Relaxed structures from a DFT study of the (30-34)[1-210] symmetric tilt grain boundary in hcp Ti

They can include metastable forms and reference structures, such as a clean host or a free molecule. Learned potentials proposed many of the starting structures, and made any amorphous part.

One form of the boundary (Ti84), relaxed in r2SCAN:
84
Lattice="2.9357 0 0 0 17.2351 0 0 0 28.8466" pbc="T T T"
Ti 0 3.425 0.007
Ti 1.468 15.458 0.549
Ti 1.468 12.585 0.641
Ti 0 10.285 1.48
Ti 0 7.4 1.558
Ti 1.468 2.061 1.979
Ti 1.468 4.957 2.121
Ti 0 16.914 2.597
Ti 0 14.064 2.681
Ti 1.468 11.769 3.502
Ti 1.468 8.91 3.59
Ti 0 3.622 4.075
Ti 0 6.52 4.21
Ti 1.468 1.186 4.639
Ti 1.468 15.548 4.714
Ti 0 13.244 5.538
Ti 0 10.369 5.629
Ti 1.468 5.153 6.181
Ti 1.468 7.988 6.365
Ti 0 2.673 6.627
Ti 0 17.08 6.712
Ti 1.468 14.849 7.539
Ti 1.468 11.891 7.596
Ti 0 9.369 8.528
Ti 1.468 4.11 8.57
Ti 0 6.581 8.553
Ti 1.468 1.297 8.663
Ti 0 13.709 9.596
Ti 0 16.426 9.78
Ti 1.468 11.291 10.098
Ti 0 2.725 10.517
Ti 1.468 7.86 10.821
Ti 1.468 5.14 11.003
Ti 1.468 0.771 12.046
Ti 0 9.941 12.005
Ti 0 12.729 12.038
Ti 1.468 15.201 12.069
Ti 0 3.296 13.007
Ti 0 6.264 13.068
Ti 1.468 8.486 13.924
Ti 1.468 11.33 14.007
Ti 0 16.632 14.232
Ti 0 13.81 14.431
Ti 1.468 1.778 14.973
Ti 1.468 4.65 15.065
Ti 0 6.95 15.903
Ti 0 9.835 15.982
Ti 1.468 15.174 16.403
Ti 1.468 12.278 16.544
Ti 0 0.321 17.02
Ti 0 3.171 17.104
Ti 1.468 5.466 17.926
Ti 1.468 8.325 18.013
Ti 0 13.613 18.498
Ti 0 10.715 18.634
Ti 1.468 1.688 19.137
Ti 1.468 16.049 19.062
Ti 0 3.991 19.961
Ti 0 6.866 20.052
Ti 1.468 12.082 20.604
Ti 1.468 9.247 20.789
Ti 0 14.562 21.05
Ti 0 0.155 21.135
Ti 1.468 2.386 21.962
Ti 1.468 5.344 22.02
Ti 0 7.866 22.952
Ti 0 10.654 22.977
Ti 1.468 13.125 22.994
Ti 1.468 15.938 23.086
Ti 0 3.526 24.019
Ti 0 0.809 24.204
Ti 1.468 5.944 24.521
Ti 0 14.51 24.94
Ti 1.468 9.375 25.244
Ti 1.468 12.095 25.426
Ti 0 7.294 26.428
Ti 1.468 2.034 26.492
Ti 0 4.506 26.461
Ti 1.468 16.464 26.469
Ti 0 13.939 27.43
Ti 0 10.971 27.491
Ti 1.468 8.749 28.348
Ti 1.468 5.905 28.43
Ti 0 0.603 28.655

One form of the boundary (Ti80), relaxed in r2SCAN:
80
Lattice="2.9357 0 0 0 17.2351 0 0 0 27.496" pbc="T T T"
Ti 2.202 2.372 0.495
Ti 2.202 16.728 0.48
Ti 0.734 14.404 1.193
Ti 0.734 11.59 1.253
Ti 2.202 6.399 1.81
Ti 2.202 9.263 1.901
Ti 0.734 0.981 2.52
Ti 0.734 3.917 2.451
Ti 2.202 13.05 3.338
Ti 2.202 15.894 3.284
Ti 0.734 7.911 3.918
Ti 0.734 10.696 4.103
Ti 2.202 5.441 4.359
Ti 2.202 2.537 4.453
Ti 0.734 0.31 5.319
Ti 0.734 14.553 5.324
Ti 2.202 9.23 6.234
Ti 0.734 4.011 6.289
Ti 0.734 6.76 6.357
Ti 2.202 12.04 6.35
Ti 2.202 16.459 7.378
Ti 2.202 1.976 7.608
Ti 0.734 14.041 7.805
Ti 2.202 5.159 8.295
Ti 0.734 10.334 8.568
Ti 0.734 7.587 8.812
Ti 2.202 12.503 9.561
Ti 2.202 15.378 9.766
Ti 0.734 0.601 9.85
Ti 0.734 3.34 9.944
Ti 2.202 5.811 10.846
Ti 2.202 8.75 10.824
Ti 0.734 11.034 11.523
Ti 0.734 13.889 11.634
Ti 2.202 1.958 12.1
Ti 2.202 16.363 12.195
Ti 0.734 4.295 12.862
Ti 0.734 7.128 12.901
Ti 2.202 9.485 13.548
Ti 2.202 12.389 13.571
Ti 0.734 0.507 14.228
Ti 0.734 14.863 14.243
Ti 2.202 2.831 14.941
Ti 2.202 5.645 15.001
Ti 0.734 7.973 15.649
Ti 0.734 10.836 15.558
Ti 2.202 13.318 16.199
Ti 2.202 16.254 16.268
Ti 0.734 1.341 17.032
Ti 0.734 4.185 17.086
Ti 2.202 9.324 17.666
Ti 2.202 6.539 17.851
Ti 0.734 11.795 18.107
Ti 0.734 14.699 18.201
Ti 2.202 2.683 19.072
Ti 2.202 16.925 19.067
Ti 0.734 8.006 19.982
Ti 2.202 13.224 20.037
Ti 0.734 5.195 20.098
Ti 2.202 10.476 20.105
Ti 0.734 0.776 21.126
Ti 0.734 15.259 21.356
Ti 2.202 3.194 21.553
Ti 0.734 12.076 22.043
Ti 2.202 6.901 22.316
Ti 2.202 9.648 22.559
Ti 0.734 4.732 23.309
Ti 0.734 1.857 23.514
Ti 2.202 16.634 23.598
Ti 2.202 13.895 23.692
Ti 0.734 8.485 24.572
Ti 0.734 11.424 24.594
Ti 2.202 6.201 25.271
Ti 2.202 3.346 25.382
Ti 0.734 15.277 25.848
Ti 0.734 0.872 25.943
Ti 2.202 10.108 26.649
Ti 2.202 12.94 26.61
Ti 0.734 4.846 27.319
Ti 0.734 7.75 27.296

One form of the boundary (Ti82), relaxed in r2SCAN:
82
Lattice="2.9357 0 0 0 17.2351 0 0 0 28.1433" pbc="T T T"
Ti 0.734 16.708 0.329
Ti 0.734 2.304 0.362
Ti 2.202 11.44 0.565
Ti 2.202 14.238 0.762
Ti 0.734 6.547 1.545
Ti 0.734 9.291 1.712
Ti 2.202 4.165 2.017
Ti 2.202 0.699 2.5
Ti 0.734 12.619 2.599
Ti 0.734 15.402 2.88
Ti 0.734 2.726 3.839
Ti 2.202 7.907 3.788
Ti 0.734 5.431 4.137
Ti 2.202 10.616 4.095
Ti 2.202 13.463 4.766
Ti 2.202 1.004 5.352
Ti 0.734 15.74 5.554
Ti 2.202 3.793 6.066
Ti 2.202 6.62 6.208
Ti 0.734 9.044 6.35
Ti 0.734 11.752 6.519
Ti 2.202 14.048 7.486
Ti 2.202 16.92 7.624
Ti 0.734 2.153 7.924
Ti 0.734 4.99 8.14
Ti 2.202 10.288 8.641
Ti 2.202 7.49 8.689
Ti 0.734 12.579 9.488
Ti 0.734 15.399 9.593
Ti 2.202 3.426 10.079
Ti 2.202 0.594 10.159
Ti 0.734 5.901 10.729
Ti 0.734 8.792 10.73
Ti 2.202 11.093 11.521
Ti 2.202 13.959 11.612
Ti 0.734 1.932 12.207
Ti 0.734 16.356 12.296
Ti 2.202 4.366 12.718
Ti 2.202 7.268 12.734
Ti 0.734 9.51 13.546
Ti 0.734 12.437 13.582
Ti 2.202 0.527 14.401
Ti 2.202 14.931 14.433
Ti 0.734 5.795 14.637
Ti 0.734 2.997 14.834
Ti 2.202 10.688 15.617
Ti 2.202 7.944 15.783
Ti 0.734 13.07 16.089
Ti 0.734 16.536 16.572
Ti 2.202 4.616 16.671
Ti 2.202 1.833 16.952
Ti 0.734 9.328 17.86
Ti 2.202 14.509 17.911
Ti 0.734 6.619 18.167
Ti 2.202 11.804 18.209
Ti 0.734 3.772 18.837
Ti 0.734 16.231 19.423
Ti 2.202 1.495 19.625
Ti 0.734 13.442 20.137
Ti 0.734 10.615 20.279
Ti 2.202 8.191 20.421
Ti 2.202 5.483 20.591
Ti 0.734 3.188 21.558
Ti 0.734 0.315 21.695
Ti 2.202 15.082 21.995
Ti 2.202 12.245 22.212
Ti 0.734 6.947 22.712
Ti 0.734 9.745 22.76
Ti 2.202 4.656 23.559
Ti 2.202 1.836 23.664
Ti 0.734 13.809 24.151
Ti 0.734 16.641 24.231
Ti 2.202 8.443 24.802
Ti 2.202 11.335 24.801
Ti 0.734 6.142 25.593
Ti 0.734 3.276 25.684
Ti 2.202 15.304 26.278
Ti 2.202 0.879 26.368
Ti 0.734 9.967 26.805
Ti 0.734 12.869 26.79
Ti 2.202 7.725 27.618
Ti 2.202 4.798 27.654

One form of the boundary (Ti88), relaxed in r2SCAN:
88
Lattice="2.9357 0 0 0 17.2351 0 0 0 30.2664" pbc="T T T"
Ti 0 8.929 0.154
Ti 0 11.866 0.241
Ti 1.468 3.518 0.631
Ti 1.468 6.409 0.693
Ti 0 1.266 1.528
Ti 0 15.647 1.625
Ti 1.468 10.442 2.217
Ti 1.468 13.318 2.305
Ti 0 5.05 2.706
Ti 0 7.969 2.752
Ti 1.468 2.721 3.513
Ti 1.468 17.111 3.653
Ti 0 11.978 4.34
Ti 0 14.813 4.423
Ti 1.468 6.588 4.727
Ti 1.468 9.534 4.79
Ti 0 4.16 5.491
Ti 0 1.314 5.663
Ti 1.468 13.494 6.489
Ti 1.468 16.271 6.591
Ti 0 8.199 6.733
Ti 0 11.033 6.943
Ti 1.468 5.714 7.335
Ti 1.468 2.781 7.63
Ti 0 0.535 8.761
Ti 1.468 12.537 8.991
Ti 0 15.037 9.008
Ti 0 7.333 9.095
Ti 1.468 9.775 9.112
Ti 0 4.453 9.424
Ti 1.468 2.305 10.522
Ti 1.468 6.169 11.026
Ti 0 11.338 11.126
Ti 1.468 16.626 11.184
Ti 0 8.585 11.473
Ti 1.468 13.854 11.463
Ti 0 4.245 12.494
Ti 0 1.447 12.712
Ti 1.468 9.969 13.328
Ti 1.468 6.792 13.427
Ti 0 15.243 13.56
Ti 0 12.442 13.705
Ti 1.468 0.177 14.737
Ti 1.468 2.974 14.671
Ti 0 8.306 15.287
Ti 0 5.369 15.374
Ti 1.468 10.826 15.826
Ti 1.468 13.717 15.765
Ti 0 15.969 16.661
Ti 0 1.588 16.758
Ti 1.468 3.917 17.438
Ti 1.468 6.794 17.35
Ti 0 12.185 17.839
Ti 0 9.266 17.885
Ti 1.468 14.514 18.646
Ti 1.468 0.124 18.786
Ti 0 5.257 19.473
Ti 0 2.422 19.557
Ti 1.468 7.701 19.924
Ti 1.468 10.647 19.86
Ti 0 13.075 20.624
Ti 0 15.921 20.796
Ti 1.468 3.741 21.622
Ti 1.468 0.964 21.725
Ti 0 9.037 21.866
Ti 0 6.202 22.076
Ti 1.468 11.521 22.468
Ti 1.468 14.454 22.764
Ti 0 16.7 23.895
Ti 0 2.198 24.141
Ti 1.468 4.698 24.124
Ti 1.468 7.46 24.245
Ti 0 9.902 24.229
Ti 0 12.782 24.557
Ti 1.468 14.93 25.655
Ti 1.468 11.066 26.159
Ti 1.468 0.609 26.317
Ti 0 5.897 26.26
Ti 1.468 3.381 26.596
Ti 0 8.65 26.606
Ti 0 12.99 27.627
Ti 0 15.788 27.846
Ti 1.468 7.266 28.461
Ti 1.468 10.443 28.561
Ti 0 1.992 28.693
Ti 0 4.793 28.838
Ti 1.468 14.261 29.804
Ti 1.468 17.058 29.871

The cleaved cell (Ti84, net moment 5.8 μB), relaxed in r2SCAN:
84
Lattice="2.9357 0 0 0 17.2351 0 0 0 41.8466" pbc="T T F"
Ti 1.487 14.1 6.926
Ti 1.487 11.222 7.125
Ti 0.019 2.361 7.594
Ti 0.019 16.735 7.572
Ti 1.487 4.88 8.216
Ti 1.487 7.785 8.288
Ti 0.019 12.809 8.917
Ti 0.019 10.037 9.173
Ti 1.487 0.947 9.524
Ti 1.487 15.281 9.464
Ti 0.019 3.386 10.171
Ti 0.019 6.252 10.216
Ti 1.487 8.523 11.102
Ti 1.487 11.418 11.101
Ti 0.019 13.835 11.627
Ti 0.019 16.653 11.562
Ti 1.487 1.834 12.25
Ti 1.487 4.699 12.293
Ti 0.019 7.026 13.093
Ti 0.019 9.896 13.129
Ti 1.487 15.196 13.645
Ti 1.487 12.305 13.712
Ti 0.019 0.363 14.307
Ti 0.019 3.218 14.344
Ti 1.487 5.535 15.128
Ti 1.487 8.394 15.183
Ti 0.019 13.656 15.702
Ti 0.019 10.773 15.804
Ti 1.487 16.087 16.321
Ti 1.487 1.731 16.396
Ti 0.019 4.051 17.172
Ti 0.019 6.916 17.232
Ti 1.487 12.132 17.792
Ti 1.487 9.299 17.954
Ti 0.019 14.6 18.293
Ti 0.019 0.196 18.4
Ti 1.487 2.451 19.198
Ti 1.487 5.393 19.23
Ti 0.019 7.889 20.098
Ti 0.019 10.659 20.161
Ti 1.487 13.123 20.202
Ti 1.487 15.967 20.36
Ti 0.019 3.618 21.248
Ti 0.019 0.874 21.422
Ti 1.487 6.062 21.763
Ti 0.019 14.454 22.151
Ti 1.487 9.309 22.397
Ti 1.487 12.03 22.628
Ti 1.487 16.45 23.644
Ti 1.487 2.045 23.715
Ti 0.019 4.521 23.693
Ti 0.019 7.306 23.75
Ti 0.019 13.881 24.626
Ti 0.019 10.889 24.699
Ti 1.487 5.876 25.715
Ti 1.487 8.705 25.677
Ti 0.019 0.587 25.846
Ti 0.019 3.396 26.076
Ti 1.487 15.418 26.571
Ti 1.487 12.528 26.674
Ti 0.019 10.254 27.598
Ti 0.019 7.343 27.699
Ti 1.487 2.046 28.051
Ti 1.487 4.896 28.256
Ti 0.019 16.891 28.594
Ti 0.019 14.028 28.689
Ti 1.487 11.743 29.594
Ti 1.487 8.856 29.681
Ti 0.019 3.576 30.247
Ti 0.019 6.398 30.36
Ti 1.487 1.165 30.657
Ti 1.487 15.528 30.66
Ti 0.019 13.294 31.634
Ti 0.019 10.411 31.729
Ti 1.487 5.035 32.436
Ti 1.487 7.948 32.389
Ti 0.019 17.031 32.595
Ti 0.019 2.544 32.902
Ti 1.487 14.833 33.534
Ti 1.487 11.925 33.651
Ti 0.019 6.493 34.33
Ti 0.019 9.382 34.3
Ti 1.487 0.93 34.67
Ti 1.487 3.813 34.92

The cleaved cell (Ti84, net moment 1.5 μB), relaxed in r2SCAN:
84
Lattice="2.9357 0 0 0 17.2351 0 0 0 41.8466" pbc="T T F"
Ti 1.45 3.638 6.965
Ti 1.452 0.774 7.109
Ti 2.918 6.189 7.572
Ti 2.927 9.019 7.584
Ti 1.455 11.558 8.265
Ti 1.449 14.475 8.261
Ti 2.919 2.327 8.939
Ti 2.918 16.771 9.133
Ti 1.451 4.759 9.541
Ti 1.454 7.633 9.55
Ti 2.92 10.076 10.152
Ti 2.919 12.961 10.192
Ti 1.451 15.255 11.04
Ti 1.451 0.923 11.064
Ti 2.92 6.14 11.638
Ti 2.919 3.327 11.681
Ti 1.452 8.531 12.293
Ti 1.452 11.37 12.263
Ti 2.92 13.727 13.003
Ti 2.919 16.651 13.05
Ti 1.452 1.819 13.734
Ti 1.452 4.697 13.732
Ti 2.92 7.051 14.41
Ti 2.92 9.871 14.379
Ti 1.452 12.222 15.029
Ti 1.452 15.125 15.025
Ti 2.92 0.311 15.745
Ti 2.92 3.21 15.784
Ti 1.452 5.549 16.503
Ti 1.452 8.375 16.522
Ti 2.92 13.587 17.044
Ti 2.92 10.724 17.127
Ti 1.452 16.023 17.703
Ti 1.452 1.711 17.797
Ti 2.92 4.037 18.57
Ti 2.92 6.901 18.609
Ti 1.452 12.077 19.146
Ti 1.452 9.272 19.314
Ti 2.92 14.537 19.638
Ti 2.92 0.163 19.744
Ti 1.452 2.406 20.605
Ti 1.452 5.369 20.618
Ti 2.92 7.877 21.488
Ti 2.92 10.66 21.509
Ti 1.452 13.129 21.58
Ti 1.452 15.949 21.647
Ti 2.92 3.549 22.659
Ti 2.92 0.794 22.862
Ti 1.452 6.004 23.126
Ti 2.92 14.586 23.536
Ti 1.452 9.357 23.766
Ti 1.453 12.115 23.982
Ti 1.452 2.062 25.112
Ti 2.92 4.512 25.093
Ti 2.92 7.311 25.058
Ti 1.452 16.517 25.134
Ti 2.92 10.97 26.026
Ti 2.92 13.965 26.004
Ti 1.452 8.742 26.946
Ti 1.452 5.883 27.066
Ti 2.92 0.68 27.336
Ti 2.92 3.451 27.544
Ti 1.452 12.636 28.03
Ti 1.452 15.524 27.984
Ti 2.92 10.313 28.825
Ti 2.92 7.358 28.999
Ti 1.452 2.118 29.571
Ti 1.452 4.957 29.696
Ti 2.92 14.17 30.086
Ti 2.92 16.946 30.107
Ti 1.453 11.82 30.775
Ti 1.452 8.893 30.882
Ti 2.92 3.731 31.79
Ti 2.92 6.594 31.772
Ti 1.452 1.234 32.232
Ti 1.453 15.613 32.25
Ti 2.921 10.426 32.742
Ti 2.921 13.201 32.914
Ti 1.451 5.213 33.745
Ti 1.453 8.154 33.676
Ti 2.918 2.618 34.238
Ti 2.921 17.025 34.176
Ti 1.453 11.64 34.749
Ti 1.453 14.488 34.882
